Relaxed structures from a DFT study of interstitial H near the interface of nitrided SiO2 on the polar faces of 4H-SiC

They can include metastable forms and reference structures, such as a clean host or a free molecule. Learned potentials proposed many of the starting structures, and made any amorphous part.

A periodic cell (C83H4N13O62Si122, charge -1), relaxed in HSE06:
284
Lattice="11.0972 0 0 -0.4268 11.089 0 -0.4669 -0.38 26.8402" pbc="T T T"
C 7.986 0.704 0.577
C 2.042 2.062 0.726
C 3.299 7.284 0.736
C 0.18 7.942 0.694
C 10.131 2.937 0.833
C 1.209 5.065 0.9
C 6.32 6.572 0.941
N 8.366 8.797 0.934
N 5.405 9.563 0.922
N 10.545 10.97 0.935
N 5.011 1.382 0.964
N 7.097 3.619 1.033
N 4.197 4.301 1.004
N 9.233 5.825 1.046
N 2.453 10.248 0.971
Si 9.729 1.134 1.338
Si 5.061 7.818 1.344
Si 1.994 8.541 1.342
Si 10.031 9.284 1.33
Si 7.096 10.005 1.291
Si 1.582 0.324 1.384
Si 6.683 1.922 1.386
Si 3.773 2.606 1.388
Si 0.768 3.335 1.444
Si 5.858 4.856 1.444
Si 7.984 7.071 1.433
Si 4.147 10.752 1.4
Si 8.767 4.143 1.461
Si 2.948 5.52 1.457
Si -0.181 6.25 1.492
C 9.682 1.136 3.242
C 1.984 8.502 3.249
C 10.125 9.245 3.242
C 7.125 10.034 3.222
C 1.579 0.385 3.274
C 6.709 1.859 3.277
C 3.713 2.599 3.286
C 0.748 3.337 3.315
C 8.833 4.092 3.332
C 5.85 4.827 3.338
C 2.881 5.569 3.327
C -0.121 6.294 3.346
C 7.998 7.071 3.33
C 4.967 7.802 3.271
C 4.136 10.742 3.287
Si 6.274 0.144 3.902
Si 3.287 0.88 3.91
Si 0.299 1.609 3.9
Si 8.405 2.359 3.909
Si 5.428 3.102 3.918
Si 2.455 3.837 3.93
Si 10.546 4.567 3.938
Si 7.552 5.341 3.938
Si 4.587 6.075 3.929
Si 1.59 6.792 3.924
Si 9.689 7.544 3.934
Si 6.693 8.297 3.886
Si 3.7 9.015 3.898
Si 0.719 9.743 3.888
Si 8.834 10.488 3.867
C 6.274 0.141 5.806
C 3.288 0.881 5.807
C 0.299 1.612 5.795
C 8.412 2.354 5.804
C 5.431 3.095 5.812
C 2.447 3.839 5.817
C 10.551 4.574 5.821
C 7.558 5.329 5.825
C 4.579 6.068 5.82
C 1.588 6.797 5.818
C 9.694 7.544 5.822
C 6.694 8.288 5.799
C 3.701 9.015 5.807
C 0.726 9.743 5.79
C 8.835 10.484 5.776
Si 1.581 0.376 6.405
Si 9.689 1.114 6.402
Si 6.706 1.863 6.426
Si 3.728 2.606 6.42
Si 0.736 3.34 6.416
Si 8.833 4.09 6.413
Si 5.852 4.828 6.429
Si 2.877 5.569 6.423
Si -0.126 6.31 6.421
Si 7.98 7.055 6.427
Si 4.991 7.791 6.427
Si 2.004 8.52 6.435
Si 10.118 9.263 6.422
Si 7.128 10.002 6.418
Si 4.138 10.736 6.426
C 1.584 0.369 8.288
C 9.691 1.108 8.284
C 6.708 1.867 8.319
C 3.734 2.609 8.301
C 0.737 3.341 8.301
C 8.829 4.093 8.29
C 5.849 4.826 8.322
C 2.878 5.567 8.305
C -0.132 6.313 8.3
C 7.983 7.05 8.325
C 4.992 7.783 8.323
C 2.003 8.516 8.335
C 10.12 9.266 8.319
C 7.128 10 8.315
C 4.14 10.733 8.325
Si -0.116 -0.1 8.938
Si 7.988 0.634 8.938
Si 4.999 1.372 8.942
Si 2.036 2.083 8.888
Si 10.093 2.842 8.868
Si 7.133 3.598 8.938
Si 1.165 5.1 8.893
Si 9.269 5.809 8.936
Si 6.273 6.551 8.947
Si 8.413 8.777 8.943
Si 5.421 9.5 8.95
Si 4.146 4.332 8.95
Si 3.288 7.284 8.959
Si 0.291 8.026 8.956
Si 2.43 10.24 8.957
C 2.047 2.071 10.75
C 10.086 2.839 10.718
C -0.108 -0.092 10.843
C 7.991 0.637 10.835
C 4.995 1.371 10.837
C 7.141 3.602 10.834
C 1.167 5.112 10.754
C 9.274 5.804 10.839
C 6.278 6.549 10.844
C 8.417 8.784 10.838
C 4.15 4.333 10.859
C 3.281 7.274 10.866
C 0.28 8.021 10.865
C 5.416 9.487 10.85
C 2.424 10.234 10.867
Si 0.734 3.338 11.14
Si 9.711 1.148 11.437
Si 6.703 1.878 11.437
Si 8.868 4.067 11.437
Si 7.993 7.052 11.435
Si 1.591 0.399 11.499
Si 3.706 2.606 11.457
Si 5.868 4.826 11.477
Si 2.847 5.544 11.486
Si -0.119 6.28 11.487
Si 4.988 7.754 11.491
Si 1.986 8.499 11.482
Si 10.12 9.286 11.475
Si 7.122 10.003 11.452
Si 4.142 10.73 11.455
C 0.735 3.332 12.865
C 9.73 1.175 13.336
C 6.687 1.888 13.306
C 8.003 7.063 13.3
C 7.114 10.011 13.338
C 4.14 10.714 13.343
C 3.69 2.617 13.364
C 8.907 4.052 13.356
C 5.91 4.834 13.393
C 2.826 5.504 13.421
C -0.126 6.255 13.44
C 4.972 7.722 13.414
C 1.971 8.489 13.366
C 10.115 9.318 13.386
C 1.592 0.421 13.484
Si 6.26 0.163 13.933
Si 0.361 1.844 13.887
Si 8.409 2.361 13.923
Si 2.213 3.739 13.877
Si -0.37 4.385 13.892
Si 7.67 5.335 13.92
Si 3.688 8.986 13.918
Si 8.805 10.558 13.945
Si 3.335 0.891 13.985
Si 5.424 3.129 13.982
Si 4.552 5.96 14.05
Si 9.683 7.588 13.952
Si 6.703 8.266 13.965
Si 1.571 6.737 14.07
Si 0.723 9.747 14.06
C 0.739 3.303 15.178
H 6.717 8.263 15.445
O 7.97 5.46 15.531
O 3.495 8.946 15.54
O 3.636 0.966 15.605
O 8.387 2.193 15.562
O 8.55 10.745 15.58
N 6.304 0.408 15.674
N 5.376 3.097 15.742
O 4.537 5.661 15.688
N 9.518 7.787 15.665
N 1.642 6.802 15.845
N 0.75 9.433 15.804
Si 7.919 0.759 16.189
Si 5.053 1.455 16.262
H 0.724 3.275 16.265
Si 2.142 8.442 16.275
Si 8.995 6.334 16.425
Si 5.009 4.485 16.725
O 10.365 5.457 16.694
Si -0.599 8.781 16.689
Si 0.627 6.26 17.157
O 6.111 5.187 17.693
O 8.205 6.793 17.726
O 0.051 7.685 17.705
O 7.905 0.879 17.768
O 3.93 3.902 17.828
O 2.609 8.437 17.799
O 9.818 9.704 17.824
O 4.877 1.471 17.867
Si 6.866 6.359 18.507
O 1.207 5.662 18.569
Si 3.994 2.543 18.722
O 5.949 7.68 18.699
O 0.259 0.674 18.87
O 2.502 1.982 18.965
Si 10.017 10.466 19.231
Si 7.618 0.372 19.268
Si 2.468 8.86 19.335
O 6.008 10.348 19.29
O 2.055 10.421 19.347
Si 1.714 0.736 19.586
Si 5.531 8.851 19.741
O 8.553 10.781 19.751
O 7.441 5.806 19.899
O 10.154 6.143 19.971
Si 0.685 6.376 19.977
O 1.421 7.843 20.045
O 3.94 8.785 19.984
O 7.434 1.704 20.153
O 4.689 2.684 20.154
O -0.38 9.818 20.579
Si 8.827 5.508 20.68
O 8.861 3.886 20.857
O 6.238 8.504 21.138
O 1.443 0.841 21.189
Si 7.879 2.696 21.366
O 1.141 5.713 21.376
Si 5.085 2.459 21.699
O 6.466 3.287 21.93
Si 0.213 10.669 21.857
O 8.726 6.207 22.112
O 7.581 10.517 22.136
O 5.457 0.944 22.152
O 8.661 1.879 22.526
Si 6.677 9.237 22.493
O 3.783 2.825 22.56
O 10.522 0.071 22.773
O 1.246 9.889 22.829
Si 8.971 0.366 23.02
Si 1.249 5.731 22.988
O 6.336 5.933 23.139
Si 7.777 6.649 23.325
O 7.568 8.242 23.348
O 5.396 9.741 23.33
O 1.675 4.224 23.358
O 2.365 6.779 23.492
Si 5.314 0.161 23.568
Si 3.052 3.533 23.808
O -0.102 6.107 23.772
O 3.755 0.128 23.894
O 4.103 4.657 24.228
Si 2.062 10.278 24.19
Si 5.344 5.671 24.405
O 8.619 0.009 24.572
O 8.575 6.418 24.697
O 4.658 7.136 24.699
O 6.15 0.844 24.791
Si 3.068 7.398 24.809
O 2.624 8.946 24.887
O 2.601 2.519 24.991
Si 10.069 6.022 25.099
O 1.555 0.083 25.16
O -0.065 2.106 25.244
O 8.281 2.341 25.378
Si 7.605 0.852 25.542
O 9.992 4.444 25.493
O 6.298 5.052 25.504
Si 1.43 1.62 25.685
Si 9.737 2.889 25.856
O -0.391 7.136 26.137
O 2.575 6.663 26.171
H 6.205 5.593 26.365
H 0.785 4.698 26.651

A periodic cell (C166H7N26O124Si244, charge +1), relaxed in HSE06:
567
Lattice="10.6704 11.089 0 -11.524 11.089 0 -0.4669 -0.38 26.8402" pbc="T T T"
C -3.535 11.778 0.562
C 7.564 11.789 0.559
C 3.283 7.293 0.704
C 0.202 7.944 0.695
C -9.492 13.15 0.729
C 1.605 13.148 0.727
C 2.861 18.378 0.704
C -0.218 19.038 0.69
C -0.967 2.938 0.817
C -4.76 6.512 0.763
C -1.383 14.028 0.827
C -5.189 17.607 0.766
C 1.207 5.059 0.884
N -2.723 8.781 0.911
N 8.375 8.784 0.91
N -5.692 9.559 0.894
N 5.406 9.569 0.89
N -0.556 10.971 0.922
N 10.545 10.969 0.919
N -6.523 12.455 0.944
N 4.581 12.465 0.948
N -4.44 14.716 0.921
C 0.794 16.148 0.883
N -1.851 5.82 1.03
N -8.649 10.245 0.963
N 2.449 10.25 0.964
N 6.67 14.694 0.994
N -7.339 15.379 0.998
N 3.77 15.371 0.997
N -2.262 16.922 1.034
Si -6.071 7.844 1.305
Si 5.019 7.867 1.295
Si -1.051 9.283 1.318
Si -3.994 9.984 1.283
Si 7.104 10.012 1.275
Si -1.787 12.215 1.34
Si 9.302 12.223 1.327
Si 1.567 19.635 1.348
Si -1.475 20.379 1.316
Si 0.761 3.332 1.444
Si 2.923 5.529 1.448
Si -3.053 7.069 1.423
Si 1.987 8.553 1.351
Si -6.969 10.735 1.386
Si 4.138 10.762 1.386
Si -9.949 11.411 1.378
Si 1.153 11.413 1.38
Si -4.865 12.9 1.387
Si 6.258 12.99 1.37
Si -7.776 13.674 1.391
Si 3.338 13.677 1.384
Si 0.359 14.42 1.447
Si 2.527 16.604 1.446
Si -3.476 18.177 1.427
Si -2.322 4.133 1.453
Si -0.167 6.25 1.486
Si -2.642 15.26 1.495
Si -5.749 15.93 1.496
Si 5.418 15.863 1.456
Si -0.562 17.352 1.488
C -6.105 7.771 3.215
C 4.995 7.77 3.207
C 1.991 8.496 3.243
C -0.972 9.238 3.225
C -3.968 10.029 3.202
C 7.129 10.029 3.199
C -1.84 12.221 3.232
C 9.257 12.222 3.227
C -4.808 12.959 3.246
C 1.565 19.585 3.242
C -1.398 20.327 3.223
C 0.746 3.332 3.307
C -2.266 4.086 3.316
C 2.881 5.564 3.31
C -0.121 6.287 3.334
C -3.12 7.056 3.294
C -6.956 10.733 3.266
C 4.142 10.732 3.267
C -9.946 11.467 3.263
C 1.152 11.467 3.265
C 6.285 12.943 3.257
C -7.811 13.679 3.275
C 3.287 13.679 3.275
C 0.322 14.422 3.309
C -2.699 15.175 3.322
C -5.659 15.907 3.323
C 5.43 15.916 3.318
C 2.457 16.653 3.31
C -0.544 17.377 3.334
C -3.546 18.146 3.293
Si 0.298 1.604 3.899
Si 2.448 3.829 3.929
Si -0.552 4.56 3.937
Si -3.541 5.327 3.937
Si 4.576 6.069 3.923
Si 1.586 6.789 3.924
Si -1.41 7.537 3.92
Si -4.4 8.293 3.877
Si 6.697 8.303 3.875
Si -7.388 9.001 3.88
Si 3.708 9.006 3.877
Si 0.722 9.738 3.888
Si -2.258 10.481 3.863
Si 8.838 10.488 3.859
Si -5.249 11.223 3.893
Si 5.85 11.23 3.893
Si -8.241 11.955 3.908
Si 2.861 11.958 3.907
Si -0.122 12.692 3.903
Si -3.109 13.435 3.91
Si 7.98 13.441 3.904
Si -6.107 14.173 3.919
Si 5.002 14.177 3.913
Si 2.033 14.918 3.929
Si -0.963 15.653 3.943
Si -3.964 16.428 3.946
Si 4.158 17.15 3.922
Si 1.169 17.876 3.925
Si -1.832 18.631 3.921
Si 0.295 20.827 3.887
C 0.3 1.606 5.785
C 2.448 3.834 5.805
C -0.549 4.568 5.811
C -3.54 5.325 5.812
C 4.582 6.062 5.8
C 1.587 6.79 5.807
C -1.41 7.537 5.801
C -4.403 8.283 5.779
C 6.694 8.282 5.777
C -7.387 9.004 5.781
C 3.711 9.002 5.78
C 0.727 9.736 5.781
C -2.261 10.479 5.762
C 8.836 10.479 5.761
C -5.248 11.23 5.785
C 5.849 11.226 5.789
C -8.235 11.962 5.795
C 2.863 11.962 5.796
C -0.127 12.696 5.787
C -3.113 13.44 5.791
C 7.985 13.439 5.792
C -6.091 14.181 5.796
C 5.006 14.182 5.797
C 2.021 14.923 5.807
C -0.976 15.657 5.811
C -3.967 16.414 5.813
C 4.154 17.152 5.803
C 1.161 17.88 5.808
C -1.837 18.626 5.8
C 0.3 20.824 5.78
Si 0.734 3.334 6.415
Si -2.265 4.083 6.413
Si 2.874 5.562 6.423
Si -0.129 6.303 6.417
Si -3.119 7.049 6.426
Si -6.103 7.783 6.426
Si 4.995 7.785 6.425
Si 2.008 8.513 6.43
Si -0.979 9.256 6.419
Si -3.968 9.997 6.413
Si 7.129 10 6.413
Si -6.957 10.728 6.419
Si 4.142 10.728 6.419
Si -9.944 11.458 6.405
Si 1.156 11.457 6.406
Si -1.832 12.196 6.402
Si 9.262 12.198 6.4
Si -4.817 12.948 6.427
Si 6.28 12.948 6.423
Si -7.799 13.688 6.42
Si 3.303 13.688 6.419
Si 0.312 14.422 6.418
Si -2.69 15.173 6.417
Si -5.672 15.912 6.431
Si 5.426 15.912 6.429
Si 2.451 16.652 6.424
Si -0.554 17.395 6.419
Si -3.545 18.142 6.427
Si 1.581 19.602 6.431
Si -1.407 20.348 6.418
C -1.407 1.103 8.275
C 0.737 3.337 8.292
C -2.27 4.089 8.281
C -5.249 4.821 8.313
C 2.879 5.563 8.296
C -0.133 6.31 8.289
C -3.116 7.046 8.314
C -6.105 7.778 8.313
C 4.993 7.777 8.311
C -9.091 8.512 8.323
C 2.006 8.512 8.323
C -0.978 9.261 8.308
C -3.971 9.996 8.302
C 7.127 9.995 8.302
C -6.957 10.727 8.311
C 4.139 10.726 8.312
C -9.939 11.453 8.28
C 1.158 11.453 8.281
C -1.834 12.193 8.275
C -4.817 12.952 8.309
C 6.28 12.951 8.309
C -7.79 13.692 8.292
C 3.307 13.692 8.293
C 0.31 14.426 8.293
C -2.697 15.178 8.281
C -5.676 15.91 8.312
C 2.452 16.652 8.298
C -0.56 17.398 8.289
C -3.543 18.134 8.314
C -1.405 20.35 8.307
Si -1.005 2.837 8.866
Si -3.966 3.593 8.938
Si 1.164 5.097 8.89
Si -1.829 5.805 8.935
Si -4.825 6.546 8.947
Si -2.685 8.772 8.941
Si -5.677 9.495 8.948
Si 5.421 9.495 8.948
Si -11.64 10.984 8.937
Si -0.542 10.983 8.937
Si -3.537 11.718 8.937
Si 7.56 11.718 8.935
Si -6.527 12.455 8.941
Si 4.571 12.455 8.941
Si -9.489 13.167 8.888
Si 1.61 13.167 8.889
Si -1.43 13.926 8.868
Si -4.392 14.682 8.939
Si 0.738 16.186 8.892
Si -2.255 16.895 8.935
Si -5.252 17.636 8.947
Si -3.111 19.863 8.941
Si -7.809 7.279 8.96
Si 3.288 7.279 8.959
Si 0.292 8.022 8.954
Si -8.667 10.235 8.957
Si 2.43 10.235 8.957
Si -7.38 15.416 8.951
Si 3.718 15.416 8.952
Si -0.134 19.112 8.954
C -1.012 2.835 10.711
C 1.166 5.109 10.748
C -9.477 13.156 10.745
C 1.62 13.156 10.746
C -1.439 13.925 10.712
C 0.739 16.198 10.749
C -3.958 3.598 10.828
C -1.825 5.801 10.832
C -4.822 6.545 10.838
C -2.683 8.781 10.831
C -5.683 9.484 10.845
C 5.414 9.484 10.844
C -11.632 10.993 10.837
C -0.535 10.993 10.838
C -3.535 11.723 10.829
C 7.562 11.723 10.828
C -6.531 12.455 10.832
C 4.566 12.455 10.832
C -4.385 14.687 10.828
C -2.251 16.89 10.832
C -5.248 17.634 10.837
C -3.109 19.869 10.831
C -7.817 7.27 10.862
C 3.28 7.27 10.861
C 0.279 8.018 10.858
C -8.673 10.229 10.863
C 2.423 10.229 10.864
C -7.376 15.418 10.855
C 3.721 15.418 10.856
C -0.148 19.107 10.858
Si 0.732 3.335 11.14
Si 0.306 14.424 11.141
Si -1.388 1.145 11.434
Si -2.231 4.064 11.436
Si -3.106 7.049 11.434
Si -1.814 12.234 11.435
Si -4.824 12.963 11.439
Si 6.273 12.963 11.438
Si -2.657 15.154 11.437
Si -3.533 18.138 11.434
Si -5.231 4.823 11.478
Si 2.844 5.541 11.489
Si -0.121 6.277 11.488
Si -6.111 7.752 11.493
Si 4.986 7.752 11.492
Si -9.113 8.496 11.485
Si 1.984 8.496 11.485
Si -0.979 9.282 11.475
Si -3.978 10.001 11.453
Si 7.119 10.001 11.452
Si -6.957 10.727 11.46
Si 4.14 10.727 11.46
Si -9.934 11.485 11.502
Si 1.163 11.485 11.503
Si -7.82 13.69 11.46
Si 3.278 13.69 11.461
Si -5.659 15.912 11.478
Si 2.418 16.63 11.491
Si -0.547 17.366 11.489
Si -1.406 20.371 11.474
C 0.734 3.33 12.862
C 0.307 14.419 12.863
C -1.37 1.173 13.329
C -3.098 7.061 13.296
C -3.988 10.012 13.336
C 7.108 10.011 13.335
C -6.961 10.713 13.348
C 4.136 10.713 13.348
C -1.797 12.262 13.331
C -4.841 12.976 13.305
C 6.256 12.976 13.305
C -3.525 18.15 13.295
C -2.194 4.051 13.351
C -5.191 4.833 13.39
C 2.824 5.502 13.423
C -0.129 6.253 13.437
C -6.129 7.722 13.412
C 4.968 7.722 13.41
C -9.131 8.486 13.368
C 1.967 8.485 13.367
C -0.986 9.315 13.381
C -7.837 13.703 13.365
C 3.261 13.703 13.367
C -2.621 15.14 13.351
C -5.618 15.922 13.389
C 2.397 16.592 13.425
C -0.556 17.342 13.439
C -1.413 20.404 13.38
C -9.933 11.508 13.486
C 1.165 11.508 13.487
Si 0.358 1.842 13.886
Si -2.691 2.359 13.919
Si 2.209 3.737 13.878
Si -0.374 4.383 13.89
Si -3.431 5.334 13.918
Si -7.415 8.984 13.925
Si 3.683 8.983 13.923
Si -2.296 10.557 13.941
Si 8.801 10.557 13.939
Si -5.27 11.253 13.941
Si 5.827 11.253 13.94
Si -0.069 12.931 13.887
Si -3.118 13.449 13.92
Si 1.783 14.826 13.879
Si -0.8 15.472 13.892
Si -3.859 16.423 13.918
Si -1.419 7.585 13.952
Si -4.398 8.266 13.964
Si 6.699 8.266 13.963
Si -8.19 11.98 13.999
Si 2.908 11.98 14
Si -6.103 14.219 13.985
Si 4.994 14.219 13.986
Si -1.847 18.674 13.952
Si -6.546 5.962 14.052
Si 4.551 5.962 14.051
Si 1.565 6.733 14.078
Si -10.381 9.745 14.063
Si 0.718 9.745 14.063
Si 1.139 17.823 14.08
C 0.734 3.3 15.175
C 0.307 14.39 15.176
H -4.383 8.263 15.444
H 6.713 8.262 15.443
O -3.134 5.459 15.529
O -7.615 8.943 15.546
O 3.485 8.941 15.544
O -3.563 16.548 15.529
O -2.708 2.193 15.557
O -2.55 10.744 15.573
O 8.548 10.743 15.572
O -7.884 12.063 15.621
O 3.215 12.063 15.622
O -3.136 13.283 15.558
O 4.549 5.674 15.69
N -1.589 7.782 15.664
N -5.224 11.506 15.682
N 5.873 11.506 15.681
N -6.151 14.196 15.746
N 4.947 14.198 15.746
O 4.124 16.765 15.691
N -2.018 18.871 15.664
N 0.738 9.428 15.806
N 0.307 20.52 15.806
N 1.631 6.797 15.855
N 1.204 17.89 15.858
Si -3.604 11.85 16.184
Si 7.494 11.848 16.183
H 0.718 3.272 16.262
Si -8.971 8.443 16.282
Si 2.13 8.438 16.279
Si -6.469 12.559 16.283
Si 4.63 12.56 16.284
H 0.291 14.361 16.263
Si -2.102 6.325 16.424
Si -2.533 17.415 16.424
O -0.732 5.449 16.69
Si -0.614 8.779 16.691
Si -6.51 15.586 16.729
Si 4.59 15.588 16.73
O -1.163 16.54 16.691
Si -1.046 19.87 16.691
Si 0.612 6.262 17.172
Si 0.182 17.353 17.172
O -4.969 5.181 17.704
O -2.866 6.769 17.747
O 0.031 7.687 17.715
O -5.398 16.267 17.704
O -3.299 17.861 17.745
O -0.398 18.778 17.716
O -8.519 8.446 17.81
O 2.586 8.428 17.806
O -1.306 9.704 17.822
O -3.61 11.963 17.764
O 7.488 11.959 17.762
O -7.595 15.022 17.837
O 3.505 15.024 17.838
O -1.742 20.79 17.823
O -6.622 12.607 17.898
O 4.478 12.61 17.9
Si -4.212 6.349 18.518
Si -4.644 17.437 18.518
O 1.156 5.662 18.602
O 0.725 16.753 18.602
O -5.124 7.677 18.694
O 5.964 7.671 18.698
Si -7.526 13.674 18.746
Si 3.571 13.676 18.747
O 0.284 0.661 18.828
O -0.157 11.762 18.838
O 2.087 13.079 18.945
O -9.008 13.08 18.96
Si -1.083 10.479 19.215
Si -1.507 21.568 19.214
Si -8.631 8.861 19.349
Si 2.463 8.859 19.34
O -5.074 10.342 19.307
O 6.033 10.334 19.309
Si -3.902 11.466 19.26
Si 7.196 11.467 19.261
O -9.023 10.427 19.389
O 2.059 10.423 19.355
Si -9.801 11.835 19.569
Si 1.295 11.836 19.557
Si -5.561 8.841 19.729
Si 5.532 8.839 19.733
O -2.53 10.822 19.772
O 8.575 10.84 19.774
O -3.651 5.81 19.927
O -4.08 16.894 19.925
Si 0.683 6.382 20.018
O -7.15 8.772 19.974
O 3.942 8.785 19.972
Si 0.254 17.472 20.018
O -0.951 6.204 20.123
O 1.427 7.844 20.077
O -4.103 12.805 20.141
O 6.981 12.807 20.133
O -1.382 17.301 20.123
O 1.003 18.931 20.08
O -6.902 13.867 20.217
O 4.183 13.869 20.222
O -0.376 9.832 20.564
O -0.803 20.919 20.563
Si -2.289 5.504 20.744
Si -2.718 16.599 20.744
O -2.176 3.876 20.847
O -2.6 14.971 20.855
O -4.878 8.474 21.139
O 6.203 8.463 21.146
O -10.107 11.971 21.168
O 1.013 11.963 21.161
Si -3.185 2.698 21.328
Si -3.608 13.792 21.332
O 1.197 5.68 21.393
O 0.76 16.763 21.392
Si -6.397 13.693 21.734
Si 4.697 13.693 21.738
Si -10.888 10.695 21.827
Si 0.221 10.696 21.821
O -4.982 14.466 21.889
O 6.115 14.463 21.886
O -2.524 6.098 22.221
O -3.471 10.417 22.179
O 7.617 10.409 22.164
O -6.079 12.16 22.177
O 5.008 12.158 22.173
O -2.961 17.197 22.219
O -2.46 1.831 22.493
Si -4.473 9.203 22.5
Si 6.61 9.206 22.501
O -2.89 12.935 22.512
O -7.535 14.199 22.75
O -0.568 0.063 22.777
O -9.834 9.935 22.8
O 1.261 9.929 22.802
O -0.981 11.178 22.764
O 3.564 14.201 22.757
Si 1.301 5.782 22.994
Si -2.537 11.431 22.997
Si 8.545 11.419 23
Si 0.863 16.867 22.993
O -5.751 9.812 23.273
O 5.333 9.814 23.274
O -3.746 8.143 23.428
O 7.335 8.146 23.436
O 1.833 4.362 23.52
Si -3.361 6.591 23.487
O 2.371 6.899 23.463
Si -6.232 11.318 23.546
O 1.412 15.457 23.523
Si -3.794 17.688 23.487
O 1.901 18.008 23.463
Si 4.862 11.326 23.551
O -4.696 5.699 23.687
O -5.126 16.788 23.695
O -0.075 6.127 23.759
O -0.525 17.187 23.752
O -7.786 11.299 23.895
O 3.305 11.301 23.899
Si 3.178 3.655 24.02
Si 2.758 14.751 24.029
Si -9.061 10.361 24.162
Si 2.035 10.361 24.163
O -2.866 11.13 24.577
O 8.195 11.108 24.568
O -6.519 7.313 24.687
O 4.591 7.315 24.748
O 4.193 4.673 24.77
Si -5.808 5.861 24.835
Si 5.284 5.855 24.839
O -2.451 6.53 24.802
Si -8.113 7.522 24.797
Si 2.989 7.521 24.808
O -5.372 11.948 24.799
O 5.718 11.959 24.794
O 3.766 15.77 24.779
O -2.889 17.616 24.807
O 2.552 9.05 24.93
O -8.543 9.054 24.932
Si -0.966 6.051 25.105
O -10.005 11.229 25.137
O 1.083 11.226 25.134
O -8.876 13.632 25.071
O 2.203 13.637 25.067
Si -1.401 17.136 25.104
O -0.047 2.168 25.232
O -0.494 13.242 25.236
O -2.818 2.366 25.368
O -3.289 13.466 25.428
O -1.11 4.473 25.486
Si -3.911 11.928 25.521
Si 7.18 11.955 25.519
O -1.563 15.557 25.494
Si 1.429 1.659 25.688
Si 0.998 12.744 25.688
Si -1.359 2.915 25.839
Si -1.788 14 25.848
O 2.527 6.713 26.145
O -0.301 7.143 26.145
O 2.112 17.805 26.143
O -0.729 18.222 26.142
O -4.996 5.873 26.225
O -5.43 16.866 26.241
H 0.781 4.686 26.635
H 0.37 15.776 26.634
H -4.866 14.408 26.738
